Relaxed point defects in In2GeSe (I-42d)

Each is one defect in a periodic cell, named by the atoms that it adds and removes. Nearby atoms may have rearranged, and its site needn't be the most stable one. Unless it was free, the lattice is the bulk crystal's, which may come from another functional.

V in place of one In atom (Ge12In23Se12V, charge -2, atomic moments summing to 3.1 μB), loosely relaxed in r2SCAN:
48
Lattice="3.0773 -9.232 -6.2579 3.0773 9.232 -6.2579 9.232 -3.0773 6.2579" pbc="T T T"
Ge 6.105 -3.038 -9.424
Se 9.163 0.007 -9.332
In 4.566 -4.453 -7.865
In 4.675 1.716 -7.888
In 7.664 -1.705 -7.807
Se 6.169 -6.081 -6.31
Ge 3.112 3.091 -6.296
Ge 9.23 -3.072 -6.235
Se 6.138 -0.008 -6.229
Se 12.312 -0.031 -6.249
Ge 3.234 -8.921 -6.016
V 4.994 -7.669 -4.73
In 7.826 -4.613 -4.68
In 14.032 -4.489 -4.748
In 4.448 -1.543 -4.688
In 10.635 -1.527 -4.68
In 7.843 1.551 -4.701
In 4.466 4.677 -4.719
Ge 3.238 -6.48 -3.386
Ge 9.192 -6.197 -3.124
Se 6.12 -3.099 -3.136
Se 12.265 -3.083 -3.099
Ge 3.005 -0.042 -3.112
Ge 9.198 -0.014 -3.111
Se 6.137 3.109 -3.149
Se 12.303 3.064 -3.138
In 4.482 -4.865 -1.676
In 10.735 -4.786 -1.561
In 4.58 1.415 -1.618
In 10.769 1.403 -1.581
In 7.689 4.767 -1.553
In 10.827 -10.977 -1.506
In 7.665 -7.6 -1.524
In 7.631 -1.408 -1.547
In 1.409 -1.314 -1.435
Ge 12.267 -6.182 0.023
Ge 6.117 -6.119 -0.042
Se 3.063 -3.056 -0.027
Se 9.212 -3.072 -0.003
Ge 6.088 0.014 0.005
Se 9.245 3.088 -0.003
In 10.941 -1.528 1.541
In 7.549 1.547 1.54
In 10.965 -7.803 1.628
In 7.532 -4.631 1.557
In 4.692 -1.534 1.61
Ge 6.167 -3.072 3.143
Se 9.212 -0.009 3.083

V in place of one In atom (Ge12In23Se12V, charge -1, atomic moments summing to 2.5 μB), loosely relaxed in r2SCAN:
48
Lattice="3.0773 -9.232 -6.2579 3.0773 9.232 -6.2579 9.232 -3.0773 6.2579" pbc="T T T"
Ge 6.113 -3.053 -9.434
Se 9.164 -0.055 -9.345
In 4.54 -4.433 -7.89
In 4.667 1.706 -7.89
In 7.637 -1.739 -7.785
Se 6.122 -6.103 -6.35
Ge 3.115 3.088 -6.302
Ge 9.21 -3.106 -6.226
Se 6.141 -0.009 -6.242
Se 12.276 -0.025 -6.232
Ge 3.238 -8.928 -6.014
V 5 -7.666 -4.703
In 7.792 -4.649 -4.676
In 14.032 -4.491 -4.731
In 4.454 -1.546 -4.702
In 10.605 -1.548 -4.67
In 7.836 1.542 -4.706
In 4.474 4.659 -4.724
Ge 3.228 -6.456 -3.369
Ge 9.195 -6.203 -3.113
Se 6.116 -3.089 -3.131
Se 12.26 -3.081 -3.102
Ge 3.023 -0.035 -3.131
Ge 9.203 -0.002 -3.112
Se 6.141 3.101 -3.149
Ge 9.255 6.158 -3.089
In 4.498 -4.85 -1.67
In 10.724 -4.765 -1.557
In 7.642 -1.401 -1.553
In 4.589 1.408 -1.629
In 10.776 1.412 -1.581
In 7.677 4.753 -1.554
In 10.83 -10.946 -1.499
In 7.659 -7.603 -1.522
In 1.443 -1.297 -1.448
Ge 12.259 -6.17 0.014
Ge 6.117 -6.115 -0.03
Se 3.086 -3.068 -0.025
Se 9.211 -3.06 0
Ge 6.108 0.032 -0.005
Se 9.264 3.109 -0.001
In 10.934 -1.522 1.54
In 7.557 1.564 1.536
In 10.956 -7.785 1.622
In 7.544 -4.623 1.567
In 4.745 -1.543 1.59
Se 9.246 -6.136 3.148
Se 9.204 0.001 3.079

V in place of one In atom (Ge12In23Se12V, charge +1, atomic moments summing to 1.1 μB), loosely relaxed in r2SCAN:
48
Lattice="3.0773 -9.232 -6.2579 3.0773 9.232 -6.2579 9.232 -3.0773 6.2579" pbc="T T T"
Ge 6.148 -3.118 -9.414
In 4.641 1.655 -7.881
In 4.556 -4.471 -7.846
In 7.629 -1.719 -7.805
Ge 9.205 -3.109 -6.26
Se 6.14 -0.016 -6.259
Ge 3.117 3.099 -6.316
Ge 9.203 3.09 -6.265
Se 12.263 -0.016 -6.25
Se 6.044 -6.231 -6.148
Ge 3.168 -9.034 -6.046
V 4.742 -7.705 -4.692
In 7.781 -4.611 -4.659
In 13.987 -4.578 -4.679
In 10.601 -1.563 -4.693
In 4.45 -1.531 -4.688
In 7.817 1.528 -4.705
In 4.513 4.63 -4.744
Ge 3.163 -6.362 -3.339
Se 6.048 -9.204 -3.229
Ge 9.223 -6.161 -3.136
Se 6.12 -3.058 -3.126
Se 12.271 -3.086 -3.122
Ge 3.039 0.027 -3.144
Ge 9.216 -0.008 -3.131
Se 6.139 3.085 -3.145
Ge 9.231 6.146 -3.106
In 4.583 -4.83 -1.677
In 7.673 -7.556 -1.573
In 10.731 -4.75 -1.554
In 7.674 -1.393 -1.556
In 4.62 1.383 -1.601
In 10.779 1.411 -1.608
In 7.68 4.727 -1.561
In 10.784 -10.915 -1.534
In 1.521 -1.311 -1.492
Se 3.097 -3.081 -0.055
Ge 12.281 -6.153 0.017
Se 9.222 -3.059 0.002
Ge 6.161 0.04 0.009
Se 9.276 3.097 -0.012
In 4.76 -1.54 1.538
In 10.919 -1.502 1.522
In 10.894 -7.728 1.57
In 7.562 -4.611 1.557
In 7.586 1.577 1.553
Se 9.215 0 3.11
Se 9.251 -6.119 3.158

V in place of one In atom (Ge12In23Se12V, charge +2), relaxed in HSE06:
48
Lattice="3.0773 -9.232 -6.2579 3.0773 9.232 -6.2579 9.232 -3.0773 6.2579" pbc="T T T"
Ge 6.189 -3.145 -9.405
In 4.532 -4.462 -7.861
In 4.628 1.61 -7.879
In 7.61 -1.712 -7.777
Ge 9.194 -3.113 -6.257
Se 6.134 -0.011 -6.255
Ge 3.13 3.109 -6.335
Se 12.253 -0.006 -6.24
Ge 9.196 3.082 -6.229
Se 5.947 -6.287 -6.106
Ge 3.173 -9.015 -6.019
V 4.691 -7.707 -4.681
In 10.589 -1.562 -4.68
In 4.459 -1.529 -4.672
In 7.802 1.514 -4.681
In 4.537 4.611 -4.747
In 7.778 -4.617 -4.638
In 13.993 -4.608 -4.617
Ge 3.156 -6.37 -3.353
Se 5.962 -9.153 -3.269
Ge 3.039 0.043 -3.151
Ge 9.235 -6.172 -3.145
Se 6.121 -3.059 -3.12
Se 12.273 -3.094 -3.138
Ge 9.215 -0.01 -3.12
Se 6.151 3.089 -3.136
Ge 9.25 6.144 -3.081
In 4.635 -4.839 -1.672
In 7.68 -7.513 -1.552
In 4.642 1.366 -1.615
In 10.788 1.419 -1.616
In 10.781 -10.85 -1.52
In 10.727 -4.748 -1.55
In 7.681 -1.404 -1.545
In 1.585 -1.313 -1.473
In 7.678 4.728 -1.547
Se 3.122 -3.099 -0.061
Ge 12.297 -6.131 0.011
Se 9.227 -3.063 0.002
Ge 6.182 0.057 0.011
Se 9.307 3.121 -0.012
In 10.887 -7.707 1.525
In 4.793 -1.545 1.517
In 10.925 -1.499 1.497
In 7.62 1.592 1.547
In 7.587 -4.61 1.564
Se 9.23 0.004 3.106
Se 9.293 -6.108 3.18

V in place of one In atom (Ge12In23Se12V, charge +1, atomic moments summing to 1.3 μB), relaxed in HSE06:
48
Lattice="3.0773 -9.232 -6.2579 3.0773 9.232 -6.2579 9.232 -3.0773 6.2579" pbc="T T T"
Ge 6.15 -3.101 -9.403
Se 9.175 0.015 -9.416
In 4.642 1.661 -7.887
In 4.579 -4.486 -7.844
In 7.634 -1.675 -7.818
Ge 9.205 -3.102 -6.254
Ge 3.105 3.086 -6.297
Se 6.097 -6.201 -6.218
Se 6.138 -0.001 -6.245
Se 12.27 -0.003 -6.246
Ge 3.183 -9.063 -6.101
V 4.755 -7.696 -4.679
In 7.778 -4.617 -4.677
In 13.996 -4.549 -4.698
In 4.461 -1.547 -4.691
In 10.605 -1.548 -4.698
In 7.818 1.547 -4.709
In 4.508 4.62 -4.736
Ge 3.157 -6.311 -3.298
Ge 9.224 -6.171 -3.129
Se 6.129 -3.073 -3.121
Se 12.266 -3.081 -3.115
Ge 3.039 -0.011 -3.126
Ge 9.213 0.005 -3.124
Se 6.139 3.09 -3.129
In 7.672 -7.562 -1.557
In 4.562 -4.813 -1.644
In 10.731 -4.746 -1.561
In 7.689 -1.414 -1.562
In 4.607 1.39 -1.597
In 10.776 1.419 -1.597
In 7.695 4.74 -1.566
In 10.792 -10.912 -1.515
In 1.5 -1.346 -1.493
Ge 12.282 -6.163 0.015
Ge 6.131 -6.127 -0.01
Se 3.09 -3.078 -0.031
Se 9.228 -3.072 0.009
Ge 6.161 0.024 -0.002
Se 9.269 3.095 0.005
In 4.75 -1.536 1.547
In 10.921 -1.523 1.536
In 10.889 -7.726 1.58
In 7.552 -4.612 1.572
In 7.587 1.555 1.55
Se 9.227 -0.001 3.111
Se 9.245 -6.13 3.152
Ge 6.162 -3.058 3.155

V in place of one In atom (Ge12In23Se12V, atomic moments summing to 1.9 μB), relaxed in HSE06:
48
Lattice="3.0773 -9.232 -6.2579 3.0773 9.232 -6.2579 9.232 -3.0773 6.2579" pbc="T T T"
Ge 6.126 -3.101 -9.412
Se 9.173 0.014 -9.428
In 4.64 1.677 -7.871
In 4.563 -4.478 -7.833
In 7.639 -1.705 -7.819
Ge 9.201 -3.09 -6.257
Se 6.142 -0.006 -6.26
Se 12.281 -0.011 -6.255
Ge 3.104 3.087 -6.297
Se 6.092 -6.196 -6.224
Ge 3.169 -9.059 -6.097
V 4.766 -7.699 -4.687
In 7.791 -4.626 -4.673
In 14.002 -4.557 -4.69
In 4.465 -1.54 -4.694
In 10.609 -1.542 -4.695
In 7.816 1.538 -4.7
In 4.492 4.64 -4.73
Ge 3.164 -6.334 -3.286
Ge 9.22 -6.167 -3.125
Se 6.128 -3.072 -3.123
Se 12.273 -3.072 -3.123
Ge 3.049 -0.012 -3.128
Ge 9.217 0 -3.128
Se 6.137 3.094 -3.139
Ge 9.241 6.156 -3.102
In 4.563 -4.814 -1.639
In 10.746 -4.751 -1.556
In 7.68 -1.402 -1.555
In 4.612 1.394 -1.593
In 10.783 1.413 -1.591
In 7.68 4.744 -1.556
In 10.804 -10.923 -1.524
In 7.678 -7.561 -1.546
In 1.499 -1.333 -1.49
Ge 12.278 -6.156 0.014
Ge 6.126 -6.13 -0.011
Se 3.092 -3.076 -0.035
Se 9.228 -3.068 0.006
Ge 6.156 0.028 0
Se 9.267 3.101 -0.008
In 10.925 -1.52 1.549
In 10.921 -7.746 1.581
In 7.559 -4.617 1.568
In 4.758 -1.536 1.554
In 7.578 1.571 1.551
Se 9.259 -6.132 3.148
Se 9.216 0.003 3.111

V in place of one In atom (Ge12In23Se12V, charge -2, atomic moments summing to 3.1 μB), relaxed in HSE06:
48
Lattice="3.0773 -9.232 -6.2579 3.0773 9.232 -6.2579 9.232 -3.0773 6.2579" pbc="T T T"
Ge 6.095 -3.053 -9.432
Se 9.195 -0.07 -9.297
In 4.538 -4.432 -7.875
In 4.67 1.713 -7.871
In 7.63 -1.724 -7.784
Se 6.165 -6.053 -6.379
Se 12.302 -0.018 -6.25
Ge 3.098 3.079 -6.3
Ge 9.219 -3.083 -6.238
Se 6.128 -0.01 -6.234
Ge 3.221 -8.959 -6.056
V 5.035 -7.663 -4.711
In 7.812 -4.609 -4.674
In 14.032 -4.482 -4.727
In 4.45 -1.547 -4.701
In 10.637 -1.529 -4.68
In 7.826 1.547 -4.696
In 4.467 4.659 -4.715
Ge 3.215 -6.441 -3.344
Ge 9.186 -6.204 -3.134
Se 6.115 -3.088 -3.134
Se 12.269 -3.078 -3.108
Ge 3.014 -0.043 -3.128
Ge 9.196 -0.012 -3.124
Se 6.14 3.101 -3.148
Se 12.317 3.074 -3.113
Ge 9.247 6.138 -3.115
In 4.5 -4.839 -1.659
In 10.726 -4.762 -1.568
In 4.59 1.419 -1.627
In 10.766 1.411 -1.577
In 10.822 -10.957 -1.518
In 7.677 -7.594 -1.519
In 7.65 -1.409 -1.547
In 1.444 -1.317 -1.45
In 7.692 4.753 -1.54
Ge 12.239 -6.176 0.008
Ge 6.109 -6.129 -0.036
Se 3.071 -3.071 -0.014
Se 9.208 -3.069 0.001
Ge 6.091 0.015 -0.014
Se 9.256 3.103 0.01
In 7.552 1.55 1.534
In 10.96 -7.782 1.636
In 7.554 -4.635 1.561
In 4.731 -1.541 1.601
In 10.926 -1.521 1.554
Se 9.2 -0.001 3.081

V in place of one In atom (Ge12In23Se12V, charge -1, atomic moments summing to 2.6 μB), relaxed in HSE06:
48
Lattice="3.0773 -9.232 -6.2579 3.0773 9.232 -6.2579 9.232 -3.0773 6.2579" pbc="T T T"
Ge 6.108 -3.053 -9.436
Se 9.191 -0.076 -9.308
In 4.535 -4.431 -7.891
In 4.663 1.716 -7.887
In 7.634 -1.741 -7.782
Se 6.143 -6.075 -6.378
Ge 3.106 3.085 -6.293
Ge 9.214 -3.102 -6.225
Se 6.139 -0.007 -6.245
Se 12.289 -0.024 -6.235
Ge 3.236 -8.943 -6.033
V 5.032 -7.665 -4.7
In 7.79 -4.643 -4.682
In 14.032 -4.489 -4.741
In 4.454 -1.547 -4.705
In 10.613 -1.54 -4.674
In 7.83 1.543 -4.706
In 4.476 4.661 -4.727
Ge 3.225 -6.435 -3.35
Ge 9.186 -6.206 -3.116
Se 6.113 -3.089 -3.13
Se 12.265 -3.077 -3.107
Ge 3.022 -0.042 -3.125
Ge 9.203 -0.001 -3.11
Se 6.142 3.105 -3.149
Ge 9.254 6.156 -3.099
In 4.491 -4.841 -1.659
In 10.721 -4.762 -1.564
In 7.639 -1.404 -1.555
In 4.589 1.415 -1.63
In 10.781 1.417 -1.582
In 7.684 4.751 -1.552
In 10.829 -10.957 -1.503
In 7.663 -7.61 -1.515
In 1.433 -1.309 -1.452
Ge 12.249 -6.17 0.014
Ge 6.112 -6.117 -0.034
Se 3.083 -3.063 -0.022
Se 9.207 -3.065 0
Ge 6.1 0.028 -0.005
Se 9.261 3.103 0.001
In 10.926 -1.527 1.546
In 7.556 1.56 1.535
In 10.954 -7.786 1.63
In 7.544 -4.63 1.568
In 4.738 -1.546 1.593
Se 9.248 -6.139 3.14
Se 9.2 0.001 3.082
